Relaxed crystal structures

Ta3NbW (C2/m), relaxed in r2SCAN:
{"group": "C2/m", "cell": {"a": 13.46, "b": 4.629, "c": 5.674, "beta": 98.11}, "sites": [["Ta", "4i", 0.0035, 0, 0.2531], ["Ta", "4i", 0.2, 0, 0.6445], ["Ta", "4i", 0.3988, 0, 0.047], ["Nb", "4i", 0.1996, 0, 0.1485], ["W", "4i", 0.403, 0, 0.5474]]}

Ta5W (C2/m), relaxed in PBEsol:
{"group": "C2/m", "cell": {"a": 10.323, "b": 3.241, "c": 6.529, "beta": 108.41}, "sites": [["Ta", "2a", 0, 0, 0], ["Ta", "4i", 0.3352, 0, 0.1724], ["Ta", "4i", 0.3382, 0, 0.6638], ["W", "2c", 0, 0, 0.5]]}

TiTa8W2 (C2/m), relaxed in r2SCAN:
{"group": "C2/m", "cell": {"a": 13.545, "b": 4.616, "c": 7.106, "beta": 119.85}, "sites": [["Ti", "2a", 0, 0, 0], ["Ta", "4i", 0.0955, 0, 0.458], ["Ta", "4i", 0.1828, 0, 0.9215], ["Ta", "4i", 0.3591, 0, 0.8064], ["Ta", "4i", 0.452, 0, 0.2688], ["W", "4i", 0.2726, 0, 0.361]]}

TiTa8W2 (C2/m), relaxed in PBEsol:
{"group": "C2/m", "cell": {"a": 13.454, "b": 4.587, "c": 7.046, "beta": 119.89}, "sites": [["Ti", "2a", 0, 0, 0], ["Ta", "4i", 0.0949, 0, 0.4576], ["Ta", "4i", 0.1823, 0, 0.9195], ["Ta", "4i", 0.3599, 0, 0.8081], ["Ta", "4i", 0.4526, 0, 0.2696], ["W", "4i", 0.2726, 0, 0.3613]]}

TiTa6W5 (P2/m), relaxed in r2SCAN:
{"group": "P2/m", "cell": {"a": 8.309, "b": 4.589, "c": 5.641, "beta": 109.39}, "sites": [["Ti", "1a", 0, 0, 0], ["W", "1c", 0, 0, 0.5], ["W", "2m", 0.339, 0, -0.0018], ["Ta", "2m", 0.3241, 0, 0.4921], ["W", "2n", 0.1665, 0.5, 0.2506], ["Ta", "2n", 0.4911, 0.5, 0.2464], ["Ta", "2n", 0.838, 0.5, 0.2488]]}
